Relaxed structures from a DFT study of these cases:
- bis(ethylcyclopentadienyl)ruthenium adsorbed on a full inhibitor layer of butanoic acid (bound by nPrCOOH → C4H7O2* + ½ H2; 6.3 per nm²) on bare Ru(0001)
- the reaction Ru(EtCp)2 → C14H17Ru* + H* (by C-H scission; Ru(EtCp)2 = bis(ethylcyclopentadienyl)ruthenium) at a full inhibitor layer of butanoic acid (bound by nPrCOOH → C4H7O2* + ½ H2; 6.3 per nm²) on bare Ru(0001)
- the reaction [C4H7O2]* + Ru(EtCp)2 → EtCp* + [C4H7O2]Ru(EtCp)* (Ru(EtCp)2 = bis(ethylcyclopentadienyl)ruthenium) at a full inhibitor layer of butanoic acid (bound by nPrCOOH → C4H7O2* + ½ H2; 6.3 per nm²) on bare Ru(0001)
- bis(ethylcyclopentadienyl)ruthenium adsorbed on a full inhibitor layer of butanoic acid (bound by nPrCOOH → C4H7O2* + ½ H2; 6.3 per nm²), less one molecule per cell, on bare Ru(0001)
- the reaction Ru(EtCp)2 → C14H17Ru* + H* (by C-H scission; Ru(EtCp)2 = bis(ethylcyclopentadienyl)ruthenium) at a full inhibitor layer of butanoic acid (bound by nPrCOOH → C4H7O2* + ½ H2; 6.3 per nm²), less one molecule per cell, on bare Ru(0001)
- the reaction [C4H7O2]* + Ru(EtCp)2 → EtCp* + [C4H7O2]Ru(EtCp)* (Ru(EtCp)2 = bis(ethylcyclopentadienyl)ruthenium) at a full inhibitor layer of butanoic acid (bound by nPrCOOH → C4H7O2* + ½ H2; 6.3 per nm²), less one molecule per cell, on bare Ru(0001)

They can include metastable forms and reference structures, such as a clean host or a free molecule. Learned potentials proposed many of the starting structures, and made any amorphous part.

A slab (C50H81O18Ru101), relaxed in r2SCAN+rVV10 with the first 50 atoms held:
250
Lattice="13.485 0 0 -6.7425 11.6784 0 0 0 32.5" pbc="T T F"
Ru 0 1.557 6
Ru 2.697 1.557 6
Ru 5.394 1.557 6
Ru 8.091 1.557 6
Ru 10.788 1.557 6
Ru -1.349 3.893 6
Ru 1.348 3.893 6
Ru 4.045 3.893 6
Ru 6.742 3.893 6
Ru 9.439 3.893 6
Ru -2.697 6.229 6
Ru 0 6.229 6
Ru 2.697 6.229 6
Ru 5.394 6.229 6
Ru 8.091 6.229 6
Ru -4.046 8.564 6
Ru -1.349 8.564 6
Ru 1.348 8.564 6
Ru 4.045 8.564 6
Ru 6.742 8.564 6
Ru -5.394 10.9 6
Ru -2.697 10.9 6
Ru 0 10.9 6
Ru 2.697 10.9 6
Ru 5.394 10.9 6
Ru 1.348 0.779 8.126
Ru 4.045 0.779 8.126
Ru 6.742 0.779 8.126
Ru 9.439 0.779 8.126
Ru 12.136 0.779 8.126
Ru 0 3.114 8.126
Ru 2.697 3.114 8.126
Ru 5.394 3.114 8.126
Ru 8.091 3.114 8.126
Ru 10.788 3.114 8.126
Ru -1.349 5.45 8.126
Ru 1.348 5.45 8.126
Ru 4.045 5.45 8.126
Ru 6.742 5.45 8.126
Ru 9.439 5.45 8.126
Ru -2.697 7.786 8.126
Ru 0 7.786 8.126
Ru 2.697 7.786 8.126
Ru 5.394 7.786 8.126
Ru 8.091 7.786 8.126
Ru -4.046 10.121 8.126
Ru -1.349 10.121 8.126
Ru 1.348 10.121 8.126
Ru 4.045 10.121 8.126
Ru 6.742 10.121 8.126
Ru 0.003 1.554 10.241
Ru 8.085 1.555 10.248
Ru 9.439 3.896 10.247
Ru 4.041 8.567 10.245
Ru 2.695 1.561 10.254
Ru 5.402 1.55 10.258
Ru 10.788 1.556 10.251
Ru -1.344 3.889 10.256
Ru 1.348 3.888 10.26
Ru 4.047 3.89 10.254
Ru 6.749 3.893 10.253
Ru -2.698 6.229 10.254
Ru 0.008 6.228 10.259
Ru 2.692 6.23 10.254
Ru 5.399 6.227 10.256
Ru 8.087 6.225 10.261
Ru -4.049 8.567 10.252
Ru -1.34 8.566 10.263
Ru 1.346 8.565 10.273
Ru 6.746 8.568 10.262
Ru -5.401 10.896 10.263
Ru -2.698 10.899 10.259
Ru 0.008 10.898 10.271
Ru 2.693 10.898 10.259
Ru 5.397 10.893 10.257
Ru 1.34 0.769 12.299
Ru 4.044 0.777 12.263
Ru 6.768 0.791 12.326
Ru 9.484 0.771 12.268
Ru 12.081 0.785 12.267
Ru -0.007 3.108 12.306
Ru 2.731 3.103 12.306
Ru 5.386 3.12 12.29
Ru 8.113 3.093 12.292
Ru 10.793 3.072 12.267
Ru 1.345 5.425 12.309
Ru 4.045 5.448 12.257
Ru 9.467 5.436 12.298
Ru -1.375 5.46 12.291
Ru 6.752 5.463 12.312
Ru -2.701 7.786 12.263
Ru 0.002 7.798 12.318
Ru 2.721 7.771 12.304
Ru 5.361 7.808 12.295
Ru 8.091 7.769 12.297
Ru -4.034 10.112 12.296
Ru -1.386 10.142 12.313
Ru 1.354 10.109 12.34
Ru 4.037 10.164 12.278
Ru 6.728 10.152 12.324
O 8.212 2.867 14.347
O 8.013 7.599 14.346
O 1.214 0.658 14.361
O 7.017 0.961 14.407
O 3.003 3.079 14.398
O 0.085 3.29 14.356
O 5.238 3.259 14.364
O 1.246 5.218 14.375
O 9.682 5.347 14.384
O -1.572 5.546 14.369
O 6.848 5.673 14.384
O 2.93 7.613 14.384
O 5.153 7.9 14.381
O 0.042 7.996 14.385
O 1.236 9.902 14.428
O -3.877 10.054 14.372
O -1.65 10.324 14.41
O 6.682 10.484 14.414
C 7.734 1.858 14.937
C 4.118 3.329 14.94
C 0.659 4.256 14.939
C 7.4 6.666 14.938
C -2.687 5.47 14.958
C 4.037 7.797 14.963
C 0.607 8.958 14.983
C -2.785 10.273 14.966
C -6.225 11.467 14.96
H -0.764 1.84 15.98
H 3.224 0.922 16.09
H 3.14 9.97 16.092
H 4.964 0.753 16.249
H -1.895 7.616 16.192
H 4.882 9.978 16.182
H 3.741 4.866 16.286
C 0.306 0.033 16.432
H 11.677 0.491 16.374
H 8.808 0.795 16.361
C 8.135 1.66 16.374
C 4.098 3.828 16.36
C 0.647 4.205 16.443
H 6.179 4.255 16.43
C -2.677 5.645 16.449
C 7.327 6.761 16.439
H -3.624 7.57 16.393
C 4.011 8.041 16.444
C -2.86 10.58 16.435
H 6.578 8.75 16.464
C 0.522 8.938 16.491
H 9.817 2.958 16.587
H 8.292 8.672 16.601
C 4.007 0.413 16.663
C 12.61 0.988 16.655
H 1.357 3.42 16.726
H 1.881 5.929 16.662
C 3.987 9.56 16.65
H -0.115 10.967 16.664
H 1.21 0.499 16.83
H -0.329 3.83 16.756
H 8.278 3.755 16.799
H 6.412 6.264 16.76
C -2.693 7.141 16.767
H 1.339 8.304 16.846
H -0.39 8.407 16.761
H -3.816 10.224 16.825
H 7.259 1.337 16.941
H 3.324 3.291 16.912
H -1.776 5.192 16.864
H 9.94 5.156 16.887
H 0.188 6.24 16.86
H 8.149 6.166 16.852
H 3.125 7.577 16.88
H 4.892 7.611 16.917
C 8.825 2.838 17.033
C 7.377 8.19 16.95
H -2.055 10.063 16.958
H 6.88 10.769 16.955
C 5.433 3.791 17.077
C 0.973 5.524 17.113
H 1.556 10.719 17.062
H 5.745 2.752 17.205
C 0.566 10.288 17.179
C 3.897 0.74 18.145
C 12.558 1.451 18.104
C 3.909 9.942 18.12
H 3.764 11.017 18.244
H 3.998 1.809 18.338
H 11.721 2.131 18.28
H 4.982 5.499 18.343
C -2.534 7.389 18.26
H -0.009 1.981 18.373
C 5.354 4.474 18.434
C 8.928 2.644 18.539
C 7.269 8.266 18.464
H -2.689 8.439 18.519
H 2.934 0.423 18.554
C 1.125 5.394 18.621
H -1.536 7.101 18.603
H 3.074 9.438 18.613
H 4.677 0.229 18.716
H 4.822 9.663 18.65
C 0.231 10.187 18.66
H 12.459 0.606 18.791
H 9.453 1.717 18.786
H -3.258 6.802 18.832
H 6.357 7.783 18.828
H 7.253 9.303 18.806
H -0.792 9.837 18.82
H 6.329 4.516 18.925
H 1.961 4.734 18.876
H 7.933 2.583 18.991
H 9.463 3.467 19.019
H 8.113 7.775 18.954
H 4.668 3.946 19.101
H 0.227 4.972 19.082
H 1.315 6.363 19.091
H 0.892 9.48 19.171
H 0.335 11.154 19.16
H 1.907 2.265 19.869
H -4.23 10.267 19.876
H 4.461 2.367 20.835
C 1.698 2.203 20.928
C -4.443 10.271 20.935
H -0.51 1.836 20.992
H 6.834 9.893 21.018
H -1.819 11.333 20.984
H 3.649 4.766 21.11
H -1.589 9.648 21.39
C 0.42 1.977 21.521
C -5.721 10.067 21.537
H 5.309 4.559 21.679
C 4.096 2.75 21.794
C -1.995 10.594 21.771
C 4.271 4.27 21.858
C 2.666 2.358 21.97
C -3.47 10.439 21.972
Ru 1.773 0.361 22.106
H 4.707 2.28 22.568
H 3.974 4.649 22.837
H -0.188 11.174 22.816
C 0.588 1.994 22.937
C -5.55 10.113 22.951
C -1.241 10.991 23.033
C 1.968 2.227 23.213
C -4.167 10.34 23.218
H 5.079 0.219 23.469
H -0.194 1.864 23.67
H 7.159 9.982 23.689
H -1.292 10.203 23.787
H 2.414 2.313 24.193
H -3.72 10.411 24.198

A slab (C36H63O18Ru100), relaxed in r2SCAN+rVV10 with the first 50 atoms held:
217
Lattice="13.485 0 0 -6.7425 11.6784 0 0 0 27.5" pbc="T T F"
Ru 0 1.557 6
Ru 2.697 1.557 6
Ru 5.394 1.557 6
Ru 8.091 1.557 6
Ru 10.788 1.557 6
Ru -1.349 3.893 6
Ru 1.348 3.893 6
Ru 4.045 3.893 6
Ru 6.742 3.893 6
Ru 9.439 3.893 6
Ru -2.697 6.229 6
Ru 0 6.229 6
Ru 2.697 6.229 6
Ru 5.394 6.229 6
Ru 8.091 6.229 6
Ru -4.046 8.564 6
Ru -1.349 8.564 6
Ru 1.348 8.564 6
Ru 4.045 8.564 6
Ru 6.742 8.564 6
Ru -5.394 10.9 6
Ru -2.697 10.9 6
Ru 0 10.9 6
Ru 2.697 10.9 6
Ru 5.394 10.9 6
Ru 1.348 0.779 8.126
Ru 4.045 0.779 8.126
Ru 6.742 0.779 8.126
Ru 9.439 0.779 8.126
Ru 12.136 0.779 8.126
Ru 0 3.114 8.126
Ru 2.697 3.114 8.126
Ru 5.394 3.114 8.126
Ru 8.091 3.114 8.126
Ru 10.788 3.114 8.126
Ru -1.349 5.45 8.126
Ru 1.348 5.45 8.126
Ru 4.045 5.45 8.126
Ru 6.742 5.45 8.126
Ru 9.439 5.45 8.126
Ru -2.697 7.786 8.126
Ru 0 7.786 8.126
Ru 2.697 7.786 8.126
Ru 5.394 7.786 8.126
Ru 8.091 7.786 8.126
Ru -4.046 10.121 8.126
Ru -1.349 10.121 8.126
Ru 1.348 10.121 8.126
Ru 4.045 10.121 8.126
Ru 6.742 10.121 8.126
Ru 0.003 1.555 10.249
Ru 2.696 1.558 10.249
Ru 8.087 1.553 10.248
Ru 9.44 3.896 10.245
Ru 4.043 8.563 10.247
Ru 5.401 1.547 10.253
Ru 10.789 1.558 10.255
Ru -1.343 3.887 10.261
Ru 1.343 3.89 10.25
Ru 4.046 3.897 10.255
Ru 6.744 3.892 10.257
Ru -2.697 6.227 10.256
Ru 0.004 6.229 10.258
Ru 2.7 6.231 10.258
Ru 5.394 6.222 10.271
Ru 8.09 6.224 10.262
Ru -4.05 8.568 10.251
Ru -1.343 8.563 10.259
Ru 1.345 8.563 10.267
Ru 6.746 8.565 10.261
Ru -5.401 10.899 10.266
Ru -2.703 10.905 10.251
Ru 0.007 10.899 10.261
Ru 2.696 10.901 10.253
Ru 5.398 10.895 10.256
Ru 1.343 0.773 12.318
Ru 4.035 0.799 12.266
Ru 6.767 0.787 12.322
Ru 9.484 0.77 12.271
Ru 12.083 0.789 12.271
Ru 0.004 3.107 12.331
Ru 2.694 3.09 12.255
Ru 5.367 3.108 12.288
Ru 8.111 3.085 12.291
Ru 10.791 3.071 12.27
Ru 1.346 5.427 12.291
Ru 4.046 5.407 12.323
Ru 9.471 5.432 12.299
Ru -1.369 5.458 12.295
Ru 6.769 5.464 12.32
Ru -2.7 7.785 12.262
Ru 0 7.805 12.318
Ru 2.721 7.781 12.301
Ru 5.362 7.806 12.298
Ru 8.094 7.769 12.296
Ru -4.032 10.116 12.296
Ru -1.388 10.146 12.295
Ru 1.352 10.115 12.315
Ru 6.728 10.145 12.319
Ru 4.041 10.166 12.273
O 8.125 2.879 14.338
O 1.289 5.253 14.337
O 8.027 7.619 14.348
O 1.192 0.631 14.396
O 6.944 0.97 14.409
O 5.162 3.145 14.352
O 0.173 3.306 14.417
O 4.06 5.098 14.44
O 9.696 5.327 14.382
O -1.559 5.539 14.379
O 6.892 5.677 14.393
O 2.909 7.756 14.368
O 5.147 7.897 14.369
O 0.047 8.046 14.394
O -3.859 10.037 14.37
O 1.219 9.966 14.378
O -1.632 10.308 14.379
O 6.705 10.43 14.403
C 7.422 6.683 14.945
C 4.021 7.892 14.944
C 7.528 1.949 14.951
C 4.526 4.055 14.966
C 0.694 4.327 14.951
C -2.677 5.458 14.962
C 0.595 9.036 14.961
C -2.756 10.236 14.952
C -6.206 11.4 14.979
H 3.06 10.125 15.905
H 4.797 10.175 15.88
H 3.018 0.746 16.146
H 4.763 0.797 16.184
H -3.64 7.563 16.227
H -1.903 7.633 16.231
H 3.334 3.121 16.393
C 4.244 3.737 16.416
C -2.693 5.655 16.45
H -0.158 6.433 16.449
C 7.339 6.79 16.445
C 3.999 8.259 16.397
H 6.644 8.803 16.416
C 3.946 9.791 16.449
C -2.803 10.505 16.425
H -0.643 1.688 16.459
C 7.589 2.02 16.458
H 8.618 3.873 16.468
C 0.641 4.457 16.453
H 1.559 6.377 16.492
C 0.517 9.105 16.467
H -0.174 11.123 16.543
C -6.328 11.503 16.481
H 1.078 1.843 16.638
C 3.893 0.338 16.662
H 6.909 4.039 16.657
C -2.756 7.16 16.724
H 8.337 8.669 16.709
H 8.445 1.407 16.768
H 5.031 3.067 16.764
H -0.245 3.929 16.811
H 6.421 6.289 16.752
H -0.384 8.581 16.786
H -3.692 10.033 16.844
H 6.34 10.867 16.812
H 1.523 10.959 16.838
H 6.704 1.536 16.875
H 1.495 3.916 16.873
H -1.799 5.226 16.897
H 9.923 5.161 16.881
C 0.672 5.902 16.914
H 8.154 6.196 16.869
H 3.129 7.82 16.885
H 4.893 7.89 16.894
H 1.348 8.512 16.857
H -1.928 10.077 16.91
H -5.416 11.082 16.916
C 0.223 1.251 16.967
C 7.76 3.435 16.976
H 3.218 5.509 17.048
C 7.379 8.215 16.966
C 0.56 10.501 17.056
H 4.938 5.556 17.299
C 4.066 4.905 17.366
C 3.95 10.327 17.87
H 3.852 11.415 17.882
C 3.845 0.651 18.15
C -2.774 7.456 18.216
H 3.659 1.708 18.337
C 0.637 6.025 18.428
H -2.995 8.504 18.422
H 3.122 9.913 18.449
H 4.874 10.069 18.392
C 0.059 1.337 18.477
C 7.923 3.485 18.487
C 7.142 8.286 18.468
H 3.049 0.084 18.64
H 4.783 0.383 18.64
C 0.32 10.478 18.559
H -3.535 6.853 18.719
H 0.619 7.071 18.747
H -1.814 7.219 18.676
H 6.155 7.897 18.737
H 12.66 0.79 18.813
H -0.048 2.374 18.805
H 8.825 2.954 18.805
C 3.905 4.446 18.808
H 7.995 4.513 18.849
H -0.249 5.538 18.846
H 7.202 9.315 18.833
H -0.671 10.083 18.802
H 3.017 3.82 18.935
H 1.508 5.554 18.886
H 0.923 0.915 18.995
H 7.075 3.016 18.995
H 7.88 7.698 19.016
H 0.398 11.477 18.994
H 4.769 3.858 19.129
H 1.048 9.841 19.068
H 3.812 5.296 19.487

A slab (C50H81O18Ru101), relaxed in r2SCAN+rVV10 with the first 50 atoms held:
250
Lattice="13.485 0 0 -6.7425 11.6784 0 0 0 32.5" pbc="T T F"
Ru 0 1.557 6
Ru 2.697 1.557 6
Ru 5.394 1.557 6
Ru 8.091 1.557 6
Ru 10.788 1.557 6
Ru -1.349 3.893 6
Ru 1.348 3.893 6
Ru 4.045 3.893 6
Ru 6.742 3.893 6
Ru 9.439 3.893 6
Ru -2.697 6.229 6
Ru 0 6.229 6
Ru 2.697 6.229 6
Ru 5.394 6.229 6
Ru 8.091 6.229 6
Ru -4.046 8.564 6
Ru -1.349 8.564 6
Ru 1.348 8.564 6
Ru 4.045 8.564 6
Ru 6.742 8.564 6
Ru -5.394 10.9 6
Ru -2.697 10.9 6
Ru 0 10.9 6
Ru 2.697 10.9 6
Ru 5.394 10.9 6
Ru 1.348 0.779 8.126
Ru 4.045 0.779 8.126
Ru 6.742 0.779 8.126
Ru 9.439 0.779 8.126
Ru 12.136 0.779 8.126
Ru 0 3.114 8.126
Ru 2.697 3.114 8.126
Ru 5.394 3.114 8.126
Ru 8.091 3.114 8.126
Ru 10.788 3.114 8.126
Ru -1.349 5.45 8.126
Ru 1.348 5.45 8.126
Ru 4.045 5.45 8.126
Ru 6.742 5.45 8.126
Ru 9.439 5.45 8.126
Ru -2.697 7.786 8.126
Ru 0 7.786 8.126
Ru 2.697 7.786 8.126
Ru 5.394 7.786 8.126
Ru 8.091 7.786 8.126
Ru -4.046 10.121 8.126
Ru -1.349 10.121 8.126
Ru 1.348 10.121 8.126
Ru 4.045 10.121 8.126
Ru 6.742 10.121 8.126
Ru 9.429 3.9 10.234
Ru 0.005 10.897 10.247
Ru 2.698 10.901 10.25
Ru 0.002 1.554 10.262
Ru 2.691 1.559 10.252
Ru 5.397 1.554 10.256
Ru 8.086 1.55 10.262
Ru 10.802 1.557 10.277
Ru -1.344 3.886 10.263
Ru 1.347 3.888 10.255
Ru 4.047 3.892 10.252
Ru 6.747 3.892 10.255
Ru -2.698 6.228 10.251
Ru 0.008 6.227 10.253
Ru 2.693 6.23 10.251
Ru 5.4 6.227 10.257
Ru 8.088 6.226 10.26
Ru -4.048 8.568 10.254
Ru -1.343 8.557 10.254
Ru 1.347 8.56 10.258
Ru 4.046 8.569 10.255
Ru 6.751 8.566 10.257
Ru -5.399 10.902 10.267
Ru -2.701 10.9 10.251
Ru 5.404 10.909 10.257
Ru 1.354 0.756 12.313
Ru 4.031 0.773 12.26
Ru 6.743 0.777 12.295
Ru 9.455 0.776 12.293
Ru 2.728 3.102 12.296
Ru 5.373 3.13 12.297
Ru 8.096 3.079 12.289
Ru 10.753 3.125 12.272
Ru 1.351 5.431 12.298
Ru 4.045 5.447 12.256
Ru 9.467 5.428 12.294
Ru -1.37 5.471 12.289
Ru 6.749 5.461 12.31
Ru -2.7 7.776 12.258
Ru 0.015 7.801 12.311
Ru 2.724 7.774 12.292
Ru 5.369 7.808 12.291
Ru 8.095 7.764 12.301
Ru -4.018 10.104 12.309
Ru -1.371 10.131 12.277
Ru 1.351 10.108 12.291
Ru 4.047 10.126 12.266
Ru 6.752 10.142 12.313
Ru 12.019 0.743 12.42
Ru 0.04 3.143 12.354
H 12.114 2.324 13.199
O 8.077 2.791 14.338
O -1.539 10.212 14.346
C 11.007 0.451 14.406
O 1.299 0.575 14.385
H 9.89 0.601 14.404
O 6.81 0.93 14.36
O 2.957 2.989 14.374
O 0.228 3.347 14.432
O 5.177 3.267 14.404
O 9.7 5.238 14.384
O 1.351 5.281 14.358
O -1.565 5.566 14.367
O 6.828 5.657 14.381
O 8.044 7.551 14.358
O 2.947 7.652 14.364
O 0.138 8.035 14.379
O 5.168 7.957 14.377
O -3.759 9.919 14.414
O 1.325 9.951 14.352
O 6.837 10.351 14.38
H 4.393 11.08 14.716
C 7.369 1.916 14.918
C 7.439 6.611 14.943
C 4.06 7.751 14.949
C 0.732 9.001 14.938
C 4.058 3.117 14.975
C 0.775 4.341 14.975
C -2.671 5.393 14.955
C -2.63 10.049 14.961
C -6.018 11.284 14.955
H 11.33 2.435 15.221
C 11.589 1.409 15.504
H 12.675 1.377 15.457
H 5.024 0.386 16.155
H -1.769 7.416 16.223
H 1.443 6.388 16.258
C 7.23 2.043 16.4
H 8.208 3.933 16.37
H 6.509 4.013 16.358
C 7.49 6.611 16.449
C 4.077 7.594 16.439
C 0.785 8.99 16.438
C -5.902 11.175 16.443
C 4.015 3.072 16.479
C 0.761 4.409 16.487
C -2.629 5.474 16.453
H -3.478 7.434 16.546
H 8.366 8.539 16.542
C -2.531 10.134 16.46
H 3.339 0.393 16.574
H -5.026 10.542 16.585
H 6.294 1.585 16.699
H 8.363 6.019 16.73
H 4.928 6.963 16.686
H 3.174 7.073 16.747
H 1.65 8.381 16.702
H 1.77 1.382 16.76
H 7.995 1.407 16.837
H 4.849 2.479 16.835
H 3.103 2.553 16.768
C 7.33 3.49 16.84
H -0.106 3.847 16.847
H 1.629 3.847 16.834
H -1.755 4.925 16.796
H 3.273 5.06 16.805
H 6.633 6.059 16.831
H -0.18 6.29 16.779
C -2.544 6.954 16.841
H -0.075 8.432 16.808
H 6.663 8.528 16.796
H 5.075 9.435 16.822
H -1.628 9.622 16.781
H 6.75 10.574 16.797
H 1.821 10.835 16.835
H 0.092 10.987 16.765
C -2.452 11.612 16.827
C 11.073 1.188 16.912
H 9.559 2.777 16.935
H 5.002 4.918 16.933
H 9.979 5.001 16.897
H -3.383 9.653 16.94
C 0.801 5.857 16.96
H 3.359 9.546 17.036
C 7.573 7.993 17.052
C 0.891 10.338 17.123
C 4.068 4.418 17.18
C 4.214 8.894 17.212
C 1.023 0.763 17.253
H 0.114 1.364 17.278
C 9.969 1.918 17.433
C 11.365 0.186 17.892
H 5.435 11.165 17.865
C 4.655 0.187 18.288
C 7.34 3.719 18.348
C -2.263 7.184 18.32
H 5.733 0.188 18.435
C 1.248 6.134 18.391
H 2.326 6.045 18.499
H 4.27 1.147 18.635
C 9.478 1.28 18.62
H 6.945 4.704 18.605
H -1.228 6.957 18.574
C 7.796 7.977 18.556
H -2.449 8.222 18.603
C 0.824 10.142 18.632
C 1.417 0.394 18.675
C 3.954 4.225 18.687
H -1.13 4.811 18.692
H 0.988 7.156 18.678
C 4.369 8.585 18.696
H -4.598 11.26 18.685
H 8.349 3.659 18.76
H 8.776 7.573 18.804
H 5.085 7.776 18.842
C 10.357 0.198 18.904
H 6.731 2.978 18.874
H -2.894 6.553 18.949
H -0.101 9.63 18.918
H -2.501 11.097 18.945
H 4.694 3.506 19.04
H 2.966 3.845 18.96
H 7.73 8.982 18.982
H 1.658 9.527 18.977
Ru 11.386 2.079 19.06
H 0.798 5.469 19.127
H 7.058 7.356 19.067
H 3.421 8.255 19.128
H 0.538 0.061 19.231
H 1.855 1.23 19.22
H 8.61 1.557 19.196
H 4.114 5.156 19.234
H 0.866 11.084 19.178
H 4.72 9.441 19.271
H 0.71 2.987 19.397
C -1.249 4.055 19.444
H 3.53 11.198 19.738
C -0.277 3.083 19.823
C 11.078 3.861 20.247
H 10.168 4.442 20.212
C -0.82 2.273 20.866
H 5.751 11.113 20.886
C 11.335 2.749 21.108
H 0.873 1.047 21.255
C -0.11 1.24 21.687
H 10.647 2.348 21.839
C 5.875 11.606 21.852
H 11.621 0.092 22.266
H 6.409 10.928 22.521
H 0.075 1.674 22.677
